Relaxed structures: R-3c Ga2O3(01-12) on P4/ncc Sr3SiO5(110)

4 cells of Ga2O3(01-12) on 1 of Sr3SiO5(110), with [2-1-10] along [1-10]; the film is strained by +1.4% and −2.1% in the plane and +0.6% along its normal. The learned potential PET-MAD placed the film on the substrate, for up to three pairs of terminations. DFT then relaxed up to 6 Å on each side of the interface, with the rest of the substrate held and the rest of the film rigid, and the same atoms of each slab alone.

The interface (80 Ga, 200 O, 16 Si and 48 Sr atoms), relaxed in r2SCAN+rVV10:
344
Lattice="9.7616 0 0 0 10.7872 0 0 0 50.4" pbc="T T F"
O 6.823 2.917 6.516
O 7.824 8.396 6.506
Sr 7.28 5.255 6.692
Sr 7.367 10.729 6.685
Sr 4.749 2.405 7.016
Sr 0.114 7.836 7.015
O 9.662 4.803 7.338
O 4.971 10.264 7.318
O 9.488 0.909 7.534
O 5.175 6.287 7.52
O 3.806 4.108 8.548
O 1.08 9.508 8.561
Sr 6.672 8.075 8.72
Si 4.853 0.073 8.815
Sr 7.974 2.668 8.757
Si 4.896 5.316 8.785
Si 0.02 5.46 8.808
Si 9.753 10.717 8.797
O 6.092 1.139 8.95
Sr 1.767 2.731 8.895
O 8.55 6.54 8.902
Sr 3.108 8.113 8.895
O 1.353 6.383 9.035
O 3.524 0.998 9.054
O 6.298 4.517 9.136
O 8.35 9.922 9.146
O 9.683 4.288 9.942
O 4.945 9.66 9.918
O 0.391 0.925 10.046
O 4.489 6.309 10.032
Sr 4.915 2.737 10.608
Sr 9.722 8.127 10.607
O 2.43 2.983 11.234
Sr 7.368 5.364 11.236
O 2.448 8.368 11.233
Sr 7.269 10.756 11.236
Sr 2.449 0.073 11.261
O 7.398 2.451 11.28
Sr 2.429 5.469 11.259
O 7.244 7.842 11.271
Sr 0 2.697 11.871
Sr 4.881 8.09 11.871
O 4.632 0.995 12.407
O 5.129 4.399 12.407
O 0.248 6.388 12.407
O 9.513 9.792 12.407
O 1.274 0.995 13.432
O 8.488 4.399 13.432
O 3.607 6.388 13.432
O 6.154 9.792 13.432
Si 0 0 13.681
Si 4.881 0 13.681
Sr 3.071 2.697 13.681
Sr 6.69 2.697 13.681
Si 0 5.394 13.681
Si 4.881 5.394 13.681
Sr 1.81 8.09 13.681
Sr 7.952 8.09 13.681
O 8.488 0.995 13.929
O 1.274 4.399 13.929
O 6.154 6.388 13.929
O 3.607 9.792 13.929
O 5.129 0.995 14.954
O 4.632 4.399 14.954
O 9.513 6.388 14.954
O 0.248 9.792 14.954
Sr 0 2.697 15.49
Sr 4.881 8.09 15.49
Sr 7.321 0.075 16.121
O 2.44 2.415 16.121
O 7.321 2.979 16.121
Sr 2.44 5.318 16.121
Sr 7.321 5.469 16.121
O 2.44 7.809 16.121
O 7.321 8.372 16.121
Sr 2.44 10.712 16.121
Sr 4.881 2.697 16.752
Sr 0 8.09 16.752
O 9.513 0.995 17.288
O 0.248 4.399 17.288
O 5.129 6.388 17.288
O 4.632 9.792 17.288
O 6.154 0.995 18.313
O 3.607 4.399 18.313
O 8.488 6.388 18.313
O 1.274 9.792 18.313
Si 0 0 18.562
Si 4.881 0 18.562
Sr 1.81 2.697 18.562
Sr 7.952 2.697 18.562
Si 0 5.394 18.562
Si 4.881 5.394 18.562
Sr 3.071 8.09 18.562
Sr 6.69 8.09 18.562
O 3.607 0.995 18.81
O 6.154 4.399 18.81
O 1.274 6.388 18.81
O 8.488 9.792 18.81
O 0.248 0.995 19.835
O 9.513 4.399 19.835
O 4.632 6.388 19.835
O 5.129 9.792 19.835
Sr 4.923 2.683 20.288
Sr 9.686 8.078 20.399
O 2.514 2.877 20.936
O 2.342 8.336 20.919
Sr 2.537 0.061 20.966
O 7.282 2.51 20.961
Sr 2.477 5.346 20.967
Sr 7.311 5.33 21.047
O 7.342 7.881 21.014
Sr 7.31 10.759 21.104
Sr 9.754 2.689 21.626
Sr 4.909 8.08 21.619
O 5.08 4.461 22.004
O 4.88 0.978 22.136
O 9.597 6.52 22.555
O 9.517 9.587 22.767
O 1.337 0.889 23.093
O 1.257 4.384 23.169
O 3.521 6.338 23.224
Sr 1.724 8.072 23.222
O 8.483 1.21 23.266
Sr 3.108 2.654 23.331
Si 4.888 5.404 23.326
O 3.679 9.663 23.33
O 6.237 9.724 23.28
Sr 6.518 2.66 23.384
O 8.41 4.246 23.355
Si 4.948 10.707 23.402
O 6.046 6.53 23.469
Si 9.695 0.192 23.589
Si 9.683 5.232 23.556
Sr 7.898 7.997 23.62
O 4.74 4.354 24.533
O 4.831 0.858 24.711
O 0.081 5.714 25.141
O 0.074 0.123 25.24
Sr 4.577 7.973 25.197
Sr 2.51 0.034 25.336
Sr 9.424 2.639 25.268
Sr 2.512 5.111 25.363
O 1.962 2.763 25.505
O 2.153 8.371 25.457
O 3.365 6.569 26.994
O 7.902 1.241 27.059
O 8.707 3.897 27.118
Ga 9.445 5.713 27.063
O 7.801 6.556 27.132
O 8.771 9.129 27.095
O 4.057 9.291 27.144
Ga 9.421 0.117 27.182
O 3.159 1.074 27.315
Ga 2.382 2.823 27.305
O 3.992 3.82 27.284
Ga 2.307 8.29 27.274
Ga 4.749 0.24 27.666
Ga 7.201 2.955 27.694
Ga 4.703 5.567 27.745
Ga 7.247 8.323 27.708
O 1.326 4.542 27.91
O 0.758 1.791 28.004
O 0.815 7.127 27.978
O 1.309 9.888 27.988
O 5.704 1.808 28.237
O 5.666 7.256 28.19
O 6.274 9.934 28.189
O 6.225 4.516 28.254
Ga 2.192 0.578 28.946
Ga 9.692 3.356 28.88
Ga 2.144 5.965 28.946
Ga 9.688 8.687 28.881
Ga 7.258 0.597 28.988
Ga 4.612 3.204 29.019
Ga 7.279 5.949 28.984
Ga 4.626 8.659 28.993
O 2.93 7.871 29.277
O 8.903 10.565 29.307
O 2.936 2.481 29.392
O 7.975 2.498 29.393
O 3.873 5.234 29.432
O 8.924 5.169 29.357
O 7.991 7.861 29.413
O 3.944 10.544 29.415
O 1.511 0.701 30.73
O 6.427 0.718 30.741
O 0.59 3.426 30.708
O 5.443 3.411 30.738
O 1.504 6.121 30.732
O 6.422 6.105 30.728
O 0.593 8.806 30.69
O 5.457 8.792 30.735
Ga 2.258 2.626 31.121
Ga 7.159 2.625 31.112
Ga 4.712 5.33 31.119
Ga 9.582 5.313 31.106
Ga 2.273 8.014 31.079
Ga 7.157 8.01 31.113
Ga 4.718 10.716 31.119
Ga 9.583 10.702 31.076
O 3.756 1.419 31.883
O 8.644 1.419 31.873
O 3.224 4.121 31.891
O 8.102 4.115 31.883
O 3.751 6.827 31.866
O 8.637 6.814 31.889
O 3.223 9.502 31.877
O 8.111 9.513 31.866
Ga 2.277 0.227 32.624
Ga 7.158 0.227 32.624
Ga 4.703 2.926 32.624
Ga 9.583 2.926 32.624
Ga 2.277 5.621 32.624
Ga 7.158 5.621 32.624
Ga 4.703 8.319 32.624
Ga 9.583 8.319 32.624
O 1.524 2.139 32.961
O 6.405 2.139 32.961
O 0.572 4.837 32.962
O 5.453 4.837 32.962
O 1.524 7.532 32.961
O 6.405 7.532 32.961
O 0.572 10.231 32.962
O 5.453 10.231 32.962
O 3.01 0.383 34.397
O 7.891 0.383 34.397
O 3.967 3.078 34.394
O 8.848 3.078 34.394
O 3.01 5.777 34.397
O 7.891 5.777 34.397
O 3.967 8.472 34.394
O 8.848 8.472 34.394
Ga 2.261 2.298 34.733
Ga 7.142 2.298 34.733
Ga 4.716 4.993 34.732
Ga 9.597 4.993 34.732
Ga 2.261 7.691 34.733
Ga 7.142 7.691 34.733
Ga 4.716 10.386 34.732
Ga 9.597 10.386 34.732
O 0.787 1.096 35.505
O 5.668 1.096 35.505
O 1.312 3.797 35.509
O 6.193 3.797 35.509
O 0.787 6.489 35.505
O 5.668 6.489 35.505
O 1.312 9.19 35.509
O 6.193 9.19 35.509
Ga 4.718 2.596 36.278
Ga 9.598 2.596 36.278
Ga 2.262 5.294 36.278
Ga 7.143 5.294 36.278
Ga 4.718 7.989 36.278
Ga 9.598 7.989 36.278
Ga 2.262 10.688 36.278
Ga 7.143 10.688 36.278
O 3.013 1.812 36.616
O 7.894 1.812 36.616
O 3.965 4.507 36.615
O 8.845 4.507 36.615
O 3.013 7.206 36.616
O 7.894 7.206 36.616
O 3.965 9.901 36.615
O 8.845 9.901 36.615
O 1.527 0.053 38.048
O 6.408 0.053 38.048
O 1.527 5.447 38.048
O 6.408 5.447 38.048
O 0.57 2.752 38.051
O 5.451 2.752 38.051
O 0.57 8.145 38.051
O 5.451 8.145 38.051
Ga 2.275 1.968 38.386
Ga 7.156 1.968 38.386
Ga 4.701 4.666 38.387
Ga 9.582 4.666 38.387
Ga 2.275 7.361 38.386
Ga 7.156 7.361 38.386
Ga 4.701 10.06 38.387
Ga 9.582 10.06 38.387
O 3.753 0.772 39.163
O 8.633 0.772 39.163
O 3.228 3.464 39.159
O 8.108 3.464 39.159
O 3.753 6.165 39.163
O 8.633 6.165 39.163
O 3.228 8.858 39.159
O 8.108 8.858 39.159
Ga 4.702 2.274 39.922
Ga 9.582 2.274 39.922
Ga 2.277 4.969 39.922
Ga 7.158 4.969 39.922
Ga 4.702 7.667 39.922
Ga 9.582 7.667 39.922
Ga 2.277 10.362 39.922
Ga 7.158 10.362 39.922
O 1.517 1.484 40.293
O 6.398 1.484 40.293
O 0.583 4.18 40.294
O 5.464 4.18 40.294
O 1.517 6.877 40.293
O 6.398 6.877 40.293
O 0.583 9.573 40.294
O 5.464 9.573 40.294
O 3.945 2.408 41.656
O 8.826 2.408 41.656
O 3.033 5.104 41.655
O 7.914 5.104 41.655
O 3.945 7.801 41.656
O 8.826 7.801 41.656
O 3.033 10.498 41.655
O 7.914 10.498 41.655
Ga 2.226 1.64 42.082
Ga 7.107 1.64 42.082
Ga 4.752 4.338 42.082
Ga 9.632 4.338 42.082
Ga 2.226 7.034 42.082
Ga 7.107 7.034 42.082
Ga 4.752 9.732 42.082
Ga 9.632 9.732 42.082
O 0.778 0.453 42.902
O 5.659 0.453 42.902
O 1.32 3.149 42.903
O 6.2 3.149 42.903
O 0.778 5.846 42.902
O 5.659 5.846 42.902
O 1.32 8.543 42.903
O 6.2 8.543 42.903
Ga 4.559 1.985 43.475
Ga 9.44 1.985 43.475
Ga 2.419 4.682 43.475
Ga 7.299 4.682 43.475
Ga 4.559 7.379 43.475
Ga 9.44 7.379 43.475
Ga 2.419 10.075 43.475
Ga 7.299 10.075 43.475
O 3.002 1.069 43.897
O 7.883 1.069 43.897
O 3.975 3.767 43.893
O 8.856 3.767 43.893
O 3.002 6.463 43.897
O 7.883 6.463 43.897
O 3.975 9.161 43.893
O 8.856 9.161 43.893

The strained slab of R-3c Ga2O3(01-12) alone (80 Ga and 120 O atoms), relaxed in r2SCAN+rVV10:
200
Lattice="9.7616 0 0 0 10.7872 0 0 0 30.24" pbc="T T F"
O 2.993 1.122 6.75
O 7.874 1.123 6.75
O 3.956 3.82 6.75
O 8.837 3.82 6.75
O 2.994 6.516 6.75
O 7.875 6.516 6.75
O 3.956 9.213 6.75
O 8.837 9.213 6.75
Ga 4.548 0.205 7.158
Ga 9.429 0.205 7.159
Ga 2.402 2.902 7.158
Ga 7.283 2.902 7.158
Ga 4.549 5.599 7.158
Ga 9.429 5.599 7.158
Ga 2.402 8.296 7.159
Ga 7.283 8.296 7.158
O 0.764 1.742 7.73
O 5.645 1.742 7.73
O 1.305 4.438 7.731
O 6.186 4.439 7.73
O 0.764 7.135 7.731
O 5.645 7.135 7.731
O 1.305 9.832 7.73
O 6.186 9.832 7.73
Ga 2.215 0.553 8.548
Ga 7.096 0.553 8.548
Ga 4.735 3.25 8.548
Ga 9.616 3.25 8.548
Ga 2.215 5.947 8.548
Ga 7.096 5.947 8.548
Ga 4.735 8.644 8.548
Ga 9.616 8.644 8.548
O 3.017 2.49 8.982
O 7.898 2.49 8.982
O 3.933 5.187 8.982
O 8.814 5.187 8.982
O 3.017 7.883 8.983
O 7.898 7.884 8.982
O 3.933 10.581 8.982
O 8.813 10.581 8.983
O 1.504 0.709 10.334
O 6.385 0.709 10.334
O 0.564 3.406 10.334
O 5.445 3.406 10.334
O 1.504 6.103 10.333
O 6.385 6.103 10.333
O 0.564 8.8 10.334
O 5.445 8.8 10.334
Ga 2.261 2.619 10.711
Ga 7.142 2.619 10.711
Ga 4.688 5.316 10.711
Ga 9.569 5.316 10.711
Ga 2.261 8.012 10.711
Ga 7.142 8.012 10.711
Ga 4.688 10.71 10.711
Ga 9.569 10.71 10.711
O 3.739 1.421 11.483
O 8.619 1.421 11.484
O 3.21 4.118 11.484
O 8.091 4.118 11.484
O 3.739 6.815 11.484
O 8.62 6.815 11.484
O 3.21 9.511 11.483
O 8.091 9.512 11.483
Ga 2.262 0.226 12.232
Ga 7.143 0.226 12.232
Ga 4.687 2.924 12.232
Ga 9.568 2.924 12.232
Ga 2.262 5.619 12.232
Ga 7.143 5.619 12.232
Ga 4.687 8.318 12.232
Ga 9.568 8.318 12.232
O 1.509 2.137 12.568
O 6.39 2.137 12.568
O 0.557 4.836 12.569
O 5.438 4.836 12.569
O 1.509 7.531 12.568
O 6.39 7.531 12.568
O 0.557 10.229 12.569
O 5.438 10.229 12.569
O 2.995 0.382 14.005
O 7.876 0.382 14.005
O 3.952 3.076 14.002
O 8.833 3.076 14.002
O 2.995 5.775 14.005
O 7.876 5.775 14.005
O 3.952 8.47 14.002
O 8.833 8.47 14.002
Ga 2.246 2.296 14.34
Ga 7.127 2.296 14.34
Ga 4.7 4.991 14.34
Ga 9.581 4.991 14.34
Ga 2.246 7.69 14.34
Ga 7.127 7.69 14.34
Ga 4.7 10.385 14.34
Ga 9.581 10.385 14.34
O 0.772 1.094 15.113
O 5.653 1.094 15.113
O 1.297 3.795 15.117
O 6.178 3.795 15.117
O 0.772 6.488 15.113
O 5.653 6.488 15.113
O 1.297 9.189 15.117
O 6.178 9.189 15.117
Ga 4.702 2.594 15.886
Ga 9.583 2.594 15.886
Ga 2.247 5.293 15.886
Ga 7.128 5.293 15.886
Ga 4.702 7.988 15.886
Ga 9.583 7.988 15.886
Ga 2.247 10.686 15.886
Ga 7.128 10.686 15.886
O 2.998 1.811 16.223
O 7.878 1.811 16.223
O 3.949 4.506 16.222
O 8.83 4.506 16.222
O 2.998 7.204 16.223
O 7.878 7.204 16.223
O 3.949 9.899 16.222
O 8.83 9.899 16.222
O 1.512 0.051 17.656
O 6.393 0.051 17.656
O 0.555 2.75 17.659
O 5.435 2.75 17.659
O 1.512 5.445 17.656
O 6.393 5.445 17.656
O 0.555 8.144 17.659
O 5.435 8.144 17.659
Ga 2.26 1.966 17.994
Ga 7.141 1.966 17.994
Ga 4.686 4.665 17.994
Ga 9.567 4.665 17.994
Ga 2.26 7.36 17.994
Ga 7.141 7.36 17.994
Ga 4.686 10.058 17.994
Ga 9.567 10.058 17.994
O 3.737 0.77 18.771
O 8.618 0.77 18.771
O 3.212 3.463 18.767
O 8.093 3.463 18.767
O 3.737 6.164 18.771
O 8.618 6.164 18.771
O 3.212 8.856 18.767
O 8.093 8.856 18.767
Ga 4.686 2.272 19.53
Ga 9.567 2.272 19.53
Ga 2.262 4.967 19.53
Ga 7.143 4.967 19.53
Ga 4.686 7.666 19.53
Ga 9.567 7.666 19.53
Ga 2.262 10.361 19.53
Ga 7.143 10.361 19.53
O 1.502 1.482 19.901
O 6.383 1.482 19.901
O 0.568 4.178 19.902
O 5.449 4.178 19.902
O 1.502 6.876 19.901
O 6.383 6.876 19.901
O 0.568 9.572 19.902
O 5.449 9.572 19.902
O 3.93 2.406 21.263
O 8.811 2.406 21.263
O 3.018 5.103 21.263
O 7.899 5.103 21.263
O 3.93 7.8 21.263
O 8.811 7.8 21.263
O 3.018 10.496 21.263
O 7.899 10.496 21.263
Ga 2.211 1.639 21.69
Ga 7.092 1.639 21.69
Ga 4.736 4.337 21.689
Ga 9.617 4.337 21.689
Ga 2.211 7.032 21.69
Ga 7.092 7.032 21.69
Ga 4.736 9.73 21.689
Ga 9.617 9.73 21.689
O 0.763 0.451 22.509
O 5.644 0.451 22.509
O 1.305 3.147 22.51
O 6.185 3.147 22.51
O 0.763 5.845 22.509
O 5.644 5.845 22.509
O 1.305 8.541 22.51
O 6.185 8.541 22.51
Ga 4.544 1.984 23.083
Ga 9.425 1.984 23.083
Ga 2.403 4.68 23.083
Ga 7.284 4.68 23.083
Ga 4.544 7.377 23.083
Ga 9.425 7.377 23.083
Ga 2.403 10.074 23.083
Ga 7.284 10.074 23.083
O 2.987 1.068 23.504
O 7.867 1.068 23.504
O 3.96 3.766 23.5
O 8.841 3.766 23.5
O 2.987 6.461 23.504
O 7.867 6.461 23.504
O 3.96 9.159 23.5
O 8.841 9.159 23.5

The interface (80 Ga, 200 O, 16 Si and 48 Sr atoms), relaxed in r2SCAN+rVV10:
344
Lattice="9.7616 0 0 0 10.7872 0 0 0 51.84" pbc="T T F"
Sr 5.077 8.151 6.541
O 7.12 8.698 6.932
O 7.098 2.834 7.073
Sr 7.771 0.193 7.222
Sr 7.636 5.139 7.378
Sr 4.956 2.614 7.712
O 5.276 6.203 7.947
O 4.321 9.67 8.141
O 0.051 0.911 8.247
O 0.006 4.439 8.281
O 6.069 0.807 8.922
O 3.73 4.256 9.117
Si 4.945 5.325 9.311
Si 4.733 10.724 9.33
Sr 8.052 2.581 9.517
Sr 1.747 2.79 9.469
O 8.455 6.396 9.517
Sr 6.831 8.172 9.457
Si 0.106 0.001 9.593
O 3.62 1.11 9.609
O 6.244 4.34 9.594
Si 9.751 5.402 9.588
Sr 2.94 8.051 9.612
O 1.29 9.719 9.776
O 8.436 10.006 9.783
O 1.313 6.277 9.901
O 4.702 6.388 10.526
O 5.005 9.794 10.652
O 0.271 1.13 10.78
O 9.517 4.33 10.817
Sr 9.745 8.091 11.247
Sr 4.853 2.706 11.268
Sr 7.34 5.355 11.845
Sr 2.423 0.048 11.868
O 7.274 2.366 11.872
O 2.456 3 11.891
O 7.282 7.873 11.923
Sr 2.447 5.46 11.976
O 2.506 8.277 11.977
Sr 7.285 10.704 11.958
Sr 0 2.697 12.541
Sr 4.881 8.09 12.541
O 4.632 0.995 13.078
O 5.129 4.399 13.078
O 0.248 6.388 13.078
O 9.513 9.792 13.078
O 1.274 0.995 14.103
O 8.488 4.399 14.103
O 3.607 6.388 14.103
O 6.154 9.792 14.103
Si 0 0 14.351
Si 4.881 0 14.351
Sr 3.071 2.697 14.351
Sr 6.69 2.697 14.351
Si 0 5.394 14.351
Si 4.881 5.394 14.351
Sr 1.81 8.09 14.351
Sr 7.952 8.09 14.351
O 8.488 0.995 14.6
O 1.274 4.399 14.6
O 6.154 6.388 14.6
O 3.607 9.792 14.6
O 5.129 0.995 15.625
O 4.632 4.399 15.625
O 9.513 6.388 15.625
O 0.248 9.792 15.625
Sr 0 2.697 16.161
Sr 4.881 8.09 16.161
Sr 7.321 0.075 16.791
O 2.44 2.415 16.791
O 7.321 2.979 16.791
Sr 2.44 5.318 16.791
Sr 7.321 5.469 16.791
O 2.44 7.809 16.791
O 7.321 8.372 16.791
Sr 2.44 10.712 16.791
Sr 4.881 2.697 17.422
Sr 0 8.09 17.422
O 9.513 0.995 17.959
O 0.248 4.399 17.959
O 5.129 6.388 17.959
O 4.632 9.792 17.959
O 6.154 0.995 18.983
O 3.607 4.399 18.983
O 8.488 6.388 18.983
O 1.274 9.792 18.983
Si 0 0 19.232
Si 4.881 0 19.232
Sr 1.81 2.697 19.232
Sr 7.952 2.697 19.232
Si 0 5.394 19.232
Si 4.881 5.394 19.232
Sr 3.071 8.09 19.232
Sr 6.69 8.09 19.232
O 3.607 0.995 19.48
O 6.154 4.399 19.48
O 1.274 6.388 19.48
O 8.488 9.792 19.48
O 0.248 0.995 20.505
O 9.513 4.399 20.505
O 4.632 6.388 20.505
O 5.129 9.792 20.505
Sr 4.87 2.7 20.994
Sr 0.022 8.069 21.056
Sr 2.447 5.437 21.594
O 7.41 7.872 21.622
Sr 7.318 10.751 21.607
Sr 2.495 0.086 21.701
O 7.309 2.435 21.682
O 2.422 2.995 21.694
Sr 7.278 5.303 21.712
O 2.402 8.335 21.654
Sr 9.752 2.716 22.349
Sr 4.847 8.094 22.34
O 4.667 1.055 22.754
O 5.05 4.261 22.821
O 0.33 6.213 22.827
O 9.613 9.688 23.261
O 6.231 9.908 23.677
O 1.417 1.035 23.821
O 3.476 6.194 23.85
O 6.093 6.445 23.825
O 8.448 4.364 23.921
Sr 7.766 8.069 23.941
Si 4.904 5.383 24.015
Sr 1.873 8.049 24.003
Si 4.898 10.776 23.988
Sr 6.615 2.626 24.072
Sr 3.137 2.761 24.091
O 3.627 9.743 24.064
Si 9.696 5.382 24.19
Si 0.117 0.157 24.291
O 8.661 1.244 24.363
O 1.14 4.388 24.731
O 4.906 0.954 25.295
O 9.432 6.591 25.261
O 4.818 4.487 25.373
O 0.47 10.359 25.79
Sr 9.659 2.673 26.167
Sr 2.872 0.008 26.275
Sr 2.8 5.383 26.303
O 2.168 2.388 26.716
O 2.228 7.77 26.718
Sr 9.703 8.278 26.804
O 9.153 1.531 28.429
Ga 2.758 2.509 28.413
O 8.325 4.134 28.372
Ga 2.819 7.911 28.423
O 3.468 4.317 28.5
O 4.409 6.945 28.543
O 8.273 9.553 28.521
O 3.507 9.719 28.468
O 4.371 1.576 28.584
O 9.104 6.882 28.62
Ga 0.038 10.595 28.937
Ga 7.623 2.429 29.003
Ga 0.028 5.103 29
Ga 5.026 5.173 28.978
Ga 5.034 10.605 29.007
Ga 7.56 7.799 29.131
O 1.148 9.001 29.344
O 1.172 3.588 29.431
O 1.641 6.231 29.444
O 1.655 0.862 29.452
O 6.599 0.865 29.539
O 6.066 3.593 29.555
O 6.58 6.226 29.573
O 6.033 8.97 29.598
Ga 0.341 2.118 30.311
Ga 4.975 2.157 30.346
Ga 2.606 4.746 30.303
Ga 0.345 7.511 30.291
Ga 2.599 10.153 30.284
Ga 7.474 4.76 30.41
Ga 4.954 7.518 30.362
Ga 7.501 10.18 30.384
O 9.19 0.184 30.744
O 3.301 8.308 30.714
O 4.293 0.177 30.774
O 3.341 2.936 30.767
O 8.324 2.858 30.754
O 9.168 5.5 30.779
O 4.299 5.585 30.77
O 8.339 8.266 30.811
O 0.945 1.944 32.113
O 5.809 1.953 32.098
O 1.87 4.653 32.115
O 0.941 7.333 32.097
O 5.804 7.348 32.108
O 1.86 10.036 32.091
O 6.759 10.039 32.138
O 6.744 4.629 32.15
Ga 0.186 0.041 32.487
Ga 5.053 0.047 32.493
Ga 7.514 2.718 32.494
Ga 2.636 2.75 32.489
Ga 0.186 5.428 32.497
Ga 5.046 5.438 32.502
Ga 2.629 8.145 32.473
Ga 7.509 8.121 32.51
O 3.577 1.241 33.266
O 8.463 1.23 33.257
O 4.112 3.943 33.283
O 8.987 3.926 33.264
O 3.574 6.641 33.261
O 8.461 6.625 33.265
O 4.107 9.332 33.264
O 8.994 9.331 33.27
Ga 0.175 2.43 34.014
Ga 5.056 2.43 34.014
Ga 2.63 5.128 34.014
Ga 7.511 5.128 34.014
Ga 0.175 7.823 34.014
Ga 5.056 7.823 34.014
Ga 2.63 10.522 34.014
Ga 7.511 10.522 34.014
O 0.926 0.518 34.351
O 5.806 0.518 34.351
O 1.877 3.217 34.35
O 6.758 3.217 34.35
O 0.926 5.912 34.351
O 5.806 5.912 34.351
O 1.877 8.61 34.35
O 6.758 8.61 34.35
O 4.321 2.278 35.784
O 9.202 2.278 35.784
O 3.363 4.972 35.787
O 8.244 4.972 35.787
O 4.321 7.671 35.784
O 9.202 7.671 35.784
O 3.363 10.366 35.787
O 8.244 10.366 35.787
Ga 0.188 0.363 36.122
Ga 5.069 0.363 36.122
Ga 2.614 3.058 36.122
Ga 7.495 3.058 36.122
Ga 0.188 5.756 36.122
Ga 5.069 5.756 36.122
Ga 2.614 8.451 36.122
Ga 7.495 8.451 36.122
O 1.666 1.559 36.899
O 6.546 1.559 36.899
O 1.14 4.26 36.895
O 6.021 4.26 36.895
O 1.666 6.952 36.899
O 6.546 6.952 36.899
O 1.14 9.653 36.895
O 6.021 9.653 36.895
Ga 2.615 0.061 37.668
Ga 7.496 0.061 37.668
Ga 0.19 2.76 37.668
Ga 5.071 2.76 37.668
Ga 2.615 5.455 37.668
Ga 7.496 5.455 37.668
Ga 0.19 8.153 37.668
Ga 5.071 8.153 37.668
O 4.318 0.848 38.005
O 9.199 0.848 38.005
O 3.366 3.543 38.005
O 8.247 3.543 38.005
O 4.318 6.242 38.005
O 9.199 6.242 38.005
O 3.366 8.937 38.005
O 8.247 8.937 38.005
O 0.923 2.604 39.441
O 5.804 2.604 39.441
O 1.88 5.303 39.438
O 6.761 5.303 39.438
O 0.923 7.997 39.441
O 5.804 7.997 39.441
O 1.88 10.696 39.438
O 6.761 10.696 39.438
Ga 0.174 0.689 39.776
Ga 5.055 0.689 39.776
Ga 2.628 3.388 39.776
Ga 7.509 3.388 39.776
Ga 0.174 6.083 39.776
Ga 5.055 6.083 39.776
Ga 2.628 8.781 39.776
Ga 7.509 8.781 39.776
O 3.581 1.891 40.549
O 8.461 1.891 40.549
O 3.581 7.285 40.549
O 8.461 7.285 40.549
O 4.106 4.584 40.553
O 8.987 4.584 40.553
O 4.106 9.977 40.553
O 8.987 9.977 40.553
Ga 2.631 0.387 41.312
Ga 7.511 0.387 41.312
Ga 0.174 3.082 41.312
Ga 5.055 3.082 41.312
Ga 2.631 5.78 41.312
Ga 7.511 5.78 41.312
Ga 0.174 8.475 41.312
Ga 5.055 8.475 41.312
O 0.936 1.176 41.684
O 5.817 1.176 41.684
O 1.87 3.872 41.683
O 6.751 3.872 41.683
O 0.936 6.569 41.684
O 5.817 6.569 41.684
O 1.87 9.265 41.683
O 6.751 9.265 41.683
O 3.386 0.251 43.045
O 8.267 0.251 43.045
O 4.298 2.948 43.045
O 9.179 2.948 43.045
O 3.386 5.645 43.045
O 8.267 5.645 43.045
O 4.298 8.341 43.045
O 9.179 8.341 43.045
Ga 0.224 1.018 43.472
Ga 5.105 1.018 43.472
Ga 2.579 3.715 43.472
Ga 7.46 3.715 43.472
Ga 0.224 6.411 43.472
Ga 5.105 6.411 43.472
Ga 2.579 9.109 43.472
Ga 7.46 9.109 43.472
O 1.673 2.207 44.292
O 6.554 2.207 44.292
O 1.131 4.903 44.291
O 6.012 4.903 44.291
O 1.673 7.6 44.292
O 6.554 7.6 44.292
O 1.131 10.296 44.291
O 6.012 10.296 44.291
Ga 2.772 0.674 44.865
Ga 7.653 0.674 44.865
Ga 0.031 3.37 44.865
Ga 4.912 3.37 44.865
Ga 2.772 6.067 44.865
Ga 7.653 6.067 44.865
Ga 0.031 8.764 44.865
Ga 4.912 8.764 44.865
O 4.329 1.588 45.283
O 9.209 1.588 45.283
O 3.355 4.286 45.286
O 8.236 4.286 45.286
O 4.329 6.982 45.283
O 9.209 6.982 45.283
O 3.355 9.68 45.286
O 8.236 9.68 45.286
